Relaxed structures: I4/mmm Gd2BiO2(001) on Fm-3m TiC(100)

5 cells of Gd2BiO2(001) on 8 of TiC(100), with [120] along [001]; the film is strained by −0.3% and −0.3% in the plane and +0.3% along its normal. The learned potential PET-MAD placed the film on the substrate, for up to three pairs of terminations. DFT then relaxed up to 6 Å on each side of the interface, with the rest of the substrate held and the rest of the film rigid, and the same atoms of each slab alone.

The interface (10 Bi, 48 C, 20 Gd, 20 O and 48 Ti atoms), relaxed in r2SCAN+rVV10:
146
Lattice="6.1178 6.1178 0 -6.1178 6.1178 0 0 0 38.4" pbc="T T F"
C -0.001 0 6.885
C -3.06 3.059 6.885
C -0.001 3.059 6.885
C 3.058 3.059 6.885
C -3.06 6.118 6.885
C -0.001 6.118 6.885
C 3.058 6.118 6.885
C -0.001 9.177 6.885
Ti -1.531 1.53 6.986
Ti 1.528 1.53 6.986
Ti -4.59 4.589 6.986
Ti -1.531 4.589 6.986
Ti 1.528 4.589 6.986
Ti 4.587 4.589 6.986
Ti -1.531 7.648 6.986
Ti 1.528 7.648 6.986
Ti -0.001 0.002 9.075
C 1.528 1.529 9.059
Ti -3.06 3.061 9.075
Ti -0.001 3.061 9.075
Ti 3.058 3.061 9.075
C -1.531 4.588 9.059
C 1.528 4.588 9.059
C 4.587 4.588 9.059
Ti -3.06 6.12 9.075
Ti -0.001 6.12 9.075
Ti 3.058 6.12 9.075
C -1.531 7.647 9.059
C 1.528 7.647 9.059
C 4.587 7.647 9.059
Ti -0.001 9.178 9.075
C 1.528 10.706 9.059
C 0 -0.001 11.212
Ti -1.53 1.532 11.22
Ti 1.528 1.532 11.22
C -3.059 3.058 11.212
C 0 3.058 11.212
C 3.059 3.058 11.212
Ti -4.589 4.591 11.22
Ti -1.53 4.591 11.22
Ti 1.528 4.591 11.22
Ti 4.587 4.591 11.22
C -3.059 6.117 11.212
C 0 6.117 11.212
C 3.058 6.117 11.212
Ti -1.53 7.65 11.22
Ti 1.528 7.649 11.22
C 0 9.176 11.212
Ti -3.059 3.06 13.346
Ti -0.001 0.002 13.355
C -1.527 1.53 13.387
C 1.53 1.533 13.395
Ti 0.005 3.064 13.357
Ti 3.057 3.06 13.364
C -4.592 4.591 13.385
C -1.528 4.593 13.386
C 1.53 4.587 13.395
C 4.585 4.588 13.395
Ti -3.063 6.125 13.355
Ti 0 6.118 13.356
Ti 3.062 6.113 13.356
C 1.528 7.645 13.385
C -1.532 7.651 13.395
Ti -0.006 9.174 13.355
Ti -1.519 1.532 15.473
Ti 1.524 1.54 15.499
C -3.058 3.062 15.511
Ti -1.529 4.601 15.472
Ti 1.539 4.591 15.501
Ti -1.54 7.645 15.495
Ti 1.531 7.637 15.471
Ti -1.53 10.697 15.496
Ti 1.517 10.707 15.47
C -0.001 3.072 15.562
C 3.059 3.058 15.595
C -3.072 6.12 15.555
C 0.001 6.119 15.561
C 3.072 6.119 15.56
C 6.114 6.118 15.561
C -0.001 9.164 15.553
Ti -3.06 3.068 17.483
Ti -0.026 3.1 17.582
Ti -3.103 6.095 17.569
Ti 0.004 6.121 17.581
Ti 3.098 6.146 17.578
Ti 6.113 6.112 17.58
Ti 0.026 9.135 17.564
Ti -3.059 9.173 17.647
C -1.524 1.561 17.83
C -1.558 4.603 17.82
C 1.559 7.644 17.809
C 1.517 10.68 17.8
C 1.513 1.525 17.852
C 1.528 4.603 17.851
C -1.526 7.633 17.865
C -1.517 10.706 17.862
Gd 0.654 1.72 20.324
Gd 1.841 5.365 20.328
Gd -1.808 6.649 20.319
Gd 3.08 9.056 20.317
Gd -0.632 10.305 20.323
O -1.209 2.347 21.401
O 1.24 3.553 21.411
O -2.439 4.781 21.39
O 3.679 4.779 21.419
O 0.015 6.011 21.373
O -3.647 7.231 21.406
O 2.475 7.231 21.395
O -1.212 8.463 21.414
O 1.24 9.668 21.384
O 0.013 12.126 21.373
Gd -0.611 4.175 22.578
Gd -4.265 5.38 22.569
Gd 4.299 6.63 22.582
Gd 0.639 7.848 22.573
Gd -3.043 9.062 22.61
Bi 0.626 1.726 24.759
Bi 1.85 5.396 24.759
Bi -1.821 6.62 24.759
Bi 3.074 9.067 24.759
Bi -0.597 10.29 24.759
Gd -0.606 4.175 26.965
Gd -4.277 5.398 26.965
Gd 4.288 6.622 26.965
Gd 0.618 7.846 26.965
Gd -3.053 9.069 26.965
O -1.215 2.34 28.047
O 1.231 3.563 28.048
O -2.44 4.786 28.048
O 3.679 4.787 28.047
O 0.008 6.011 28.047
O -3.663 7.234 28.047
O 2.454 7.233 28.048
O -1.216 8.457 28.048
O 1.232 9.681 28.047
O 0.007 12.128 28.048
Gd 0.618 1.728 29.159
Gd 1.841 5.398 29.159
Gd -1.829 6.622 29.159
Gd 3.065 9.069 29.159
Gd -0.606 10.293 29.159
Bi -0.612 4.177 31.623
Bi -4.283 5.401 31.623
Bi 4.282 6.624 31.623
Bi 0.611 7.848 31.623
Bi -3.06 9.071 31.623

The strained slab of I4/mmm Gd2BiO2(001) alone (10 Bi, 20 Gd and 20 O atoms), relaxed in r2SCAN+rVV10:
50
Lattice="6.1178 6.1178 0 -6.1178 6.1178 0 0 0 25.6" pbc="T T F"
Gd 0.631 1.724 7.129
Gd 1.854 5.395 7.129
Gd -1.816 6.618 7.129
Gd 3.078 9.065 7.129
Gd -0.593 10.289 7.129
O -1.205 2.336 8.157
O 1.243 3.559 8.157
O -2.428 4.783 8.157
O 3.69 4.783 8.157
O 0.019 6.006 8.157
O -3.652 7.23 8.157
O 2.466 7.23 8.157
O -1.204 8.453 8.157
O 1.243 9.677 8.157
O 0.019 12.124 8.157
Gd -0.593 4.171 9.396
Gd -4.263 5.394 9.396
Gd 4.301 6.618 9.396
Gd 0.631 7.842 9.396
Gd -3.04 9.065 9.396
Bi 0.631 1.723 11.489
Bi 1.854 5.394 11.489
Bi -1.817 6.617 11.489
Bi 3.078 9.064 11.489
Bi -0.593 10.288 11.489
Gd -0.602 4.172 13.695
Gd -4.272 5.396 13.695
Gd 4.292 6.619 13.695
Gd 0.622 7.843 13.695
Gd -3.049 9.066 13.695
O -1.211 2.337 14.776
O 1.235 3.56 14.778
O -2.436 4.784 14.778
O 3.683 4.784 14.776
O 0.012 6.008 14.776
O -3.658 7.232 14.776
O 2.459 7.231 14.778
O -1.212 8.454 14.778
O 1.236 9.679 14.776
O 0.011 12.125 14.778
Gd 0.622 1.725 15.888
Gd 1.845 5.396 15.888
Gd -1.825 6.619 15.888
Gd 3.069 9.066 15.888
Gd -0.602 10.29 15.888
Bi -0.608 4.174 18.353
Bi -4.279 5.398 18.353
Bi 4.286 6.622 18.353
Bi 0.615 7.845 18.353
Bi -3.055 9.069 18.353

The interface (10 Bi, 48 C, 20 Gd, 20 O and 48 Ti atoms), relaxed in r2SCAN+rVV10:
146
Lattice="6.1178 6.1178 0 -6.1178 6.1178 0 0 0 38.4" pbc="T T F"
C -0.001 0 7.169
C -3.06 3.059 7.169
C -0.001 3.059 7.169
C 3.058 3.059 7.169
C -3.06 6.118 7.169
C -0.001 6.118 7.169
C 3.058 6.118 7.169
C -0.001 9.177 7.169
Ti -1.531 1.53 7.27
Ti 1.528 1.53 7.27
Ti -4.59 4.589 7.27
Ti -1.531 4.589 7.27
Ti 1.528 4.589 7.27
Ti 4.587 4.589 7.27
Ti -1.531 7.648 7.27
Ti 1.528 7.648 7.27
C 1.528 1.529 9.342
C -1.531 4.588 9.342
C 1.528 4.588 9.342
C 4.587 4.588 9.342
C -1.531 7.647 9.342
C 1.528 7.647 9.342
C 4.587 7.647 9.342
C 1.528 10.706 9.342
Ti -0.001 0.002 9.359
Ti -3.06 3.061 9.359
Ti -0.001 3.061 9.359
Ti 3.058 3.061 9.359
Ti -3.06 6.12 9.359
Ti -0.001 6.12 9.359
Ti 3.058 6.12 9.359
Ti -0.001 9.178 9.359
C 0 -0.001 11.495
Ti -1.53 1.532 11.503
Ti 1.528 1.532 11.503
C -3.059 3.058 11.495
C 0 3.058 11.495
C 3.059 3.058 11.495
Ti -4.589 4.591 11.503
Ti -1.53 4.591 11.503
Ti 1.528 4.591 11.503
Ti 4.587 4.591 11.503
C -3.059 6.117 11.495
C 0 6.117 11.495
C 3.058 6.117 11.495
Ti -1.53 7.65 11.503
Ti 1.528 7.649 11.503
C 0 9.176 11.495
Ti -0.001 0.001 13.648
Ti -3.06 3.06 13.646
Ti 0.003 3.062 13.647
Ti 3.058 3.06 13.649
Ti -3.062 6.123 13.647
Ti -0.001 6.119 13.648
Ti 3.06 6.115 13.647
Ti -0.005 9.176 13.647
C -1.527 1.529 13.656
C 1.53 1.536 13.684
C -1.529 4.593 13.656
C 1.534 4.589 13.684
C -1.536 7.65 13.684
C 1.527 7.645 13.656
C -1.531 10.702 13.684
C 1.525 10.709 13.656
C -0.001 0.001 15.825
Ti -1.528 1.535 15.782
Ti 1.522 1.537 15.793
C -3.06 3.06 15.787
C 0.007 3.061 15.835
Ti -1.535 4.591 15.782
Ti 1.535 4.596 15.793
C -3.061 6.127 15.835
C -0.001 6.119 15.825
C 3.059 6.111 15.835
Ti -1.536 7.642 15.793
Ti 1.533 7.647 15.782
C -0.008 9.177 15.835
Ti -1.524 10.701 15.793
Ti 1.527 10.703 15.782
C 3.058 3.06 15.892
Ti 0 0.001 17.882
Ti -3.06 3.06 17.895
Ti -0.063 3.079 17.902
C -4.579 4.586 17.941
C -1.534 4.579 17.941
Ti -3.078 6.056 17.903
Ti -0.001 6.119 17.882
Ti 3.076 6.182 17.902
C 1.532 7.659 17.941
C 4.577 7.653 17.941
Ti 0.062 9.16 17.903
Ti 3.058 3.061 17.955
C 1.52 1.529 18.081
C 1.527 4.599 18.08
C -1.528 7.64 18.08
C -1.521 10.71 18.081
Bi 0.846 1.628 20.337
Bi 1.622 5.271 20.337
Bi -1.625 6.978 20.336
Bi -0.854 10.619 20.337
Bi -3.065 3.065 20.729
Gd 3.054 3.066 22.6
Gd -0.675 4.232 22.628
Gd -4.229 5.454 22.628
Gd 4.22 6.797 22.629
Gd 0.668 8.018 22.629
O -0.004 0.007 23.665
O 1.207 3.639 23.709
O 3.627 4.913 23.709
O -0.004 6.125 23.665
O -3.636 7.336 23.71
O -1.216 8.611 23.709
O -1.219 2.433 23.825
O -2.429 4.91 23.824
O 2.421 7.34 23.826
O 1.211 9.818 23.825
Gd 0.637 1.804 24.878
Gd -3.063 3.067 24.945
Gd 1.792 5.483 24.878
Gd -1.8 6.767 24.878
Gd -0.646 10.446 24.878
Bi 3.054 3.067 27.077
Bi -0.617 4.291 27.077
Bi -4.287 5.514 27.077
Bi 4.277 6.738 27.077
Bi 0.607 7.961 27.077
Gd 0.604 1.849 29.133
Gd -3.067 3.072 29.133
Gd 1.827 5.519 29.133
Gd -1.843 6.743 29.133
Gd -0.62 10.414 29.133
O -0.006 0.014 30.356
O -1.229 2.46 30.355
O 1.218 3.685 30.356
O -2.453 4.909 30.356
O 3.665 4.907 30.355
O -0.005 6.13 30.355
O -3.676 7.354 30.355
O 2.442 7.356 30.356
O -1.229 8.579 30.356
O 1.218 9.801 30.355
Gd 3.053 3.073 31.317
Gd -0.618 4.297 31.317
Gd -4.288 5.521 31.317
Gd 4.277 6.744 31.317
Gd 0.606 7.968 31.317

The strained slab of I4/mmm Gd2BiO2(001) alone (10 Bi, 20 Gd and 20 O atoms), relaxed in r2SCAN+rVV10:
50
Lattice="6.1178 6.1178 0 -6.1178 6.1178 0 0 0 25.6" pbc="T T F"
Bi -1.315 10.03 7.109
Bi 0.428 2.304 7.151
Bi 1.88 5.061 7.176
Bi -2.54 3.038 7.279
Bi -1.797 6.959 7.341
Gd -4.195 5.546 9.592
Gd 4.266 6.745 9.622
Gd 0.57 7.928 9.615
Gd -0.601 4.297 9.727
Gd 3.047 3.057 9.759
O -6.092 6.129 10.693
O 1.235 9.806 10.684
O -1.235 2.433 10.835
O -2.451 4.916 10.832
O 3.684 4.92 10.836
O 0.017 6.15 10.84
O -3.675 7.316 10.849
O 2.437 7.337 10.756
O 1.212 3.673 10.897
O -1.196 8.57 10.851
Gd 0.591 1.804 11.941
Gd 3.027 9.175 11.886
Gd -0.563 10.433 11.878
Gd 1.852 5.533 11.954
Gd -1.823 6.739 11.966
Bi 3.058 3.064 14.15
Bi -0.612 4.288 14.15
Bi -4.283 5.511 14.15
Bi 4.282 6.735 14.15
Bi 0.611 7.958 14.15
Gd 0.608 1.846 16.206
Gd -3.062 3.069 16.206
Gd 1.832 5.516 16.206
Gd -1.839 6.74 16.206
Gd -0.615 10.411 16.206
O -0.001 0.011 17.43
O -1.224 2.457 17.428
O 1.222 3.682 17.43
O -2.449 4.906 17.43
O 3.67 4.904 17.428
O -0.001 6.128 17.428
O -3.672 7.351 17.428
O 2.446 7.353 17.43
O -1.225 8.576 17.43
O 1.223 9.798 17.428
Gd 3.057 3.071 18.39
Gd -0.613 4.294 18.39
Gd -4.284 5.518 18.39
Gd 4.281 6.741 18.39
Gd 0.61 7.965 18.39
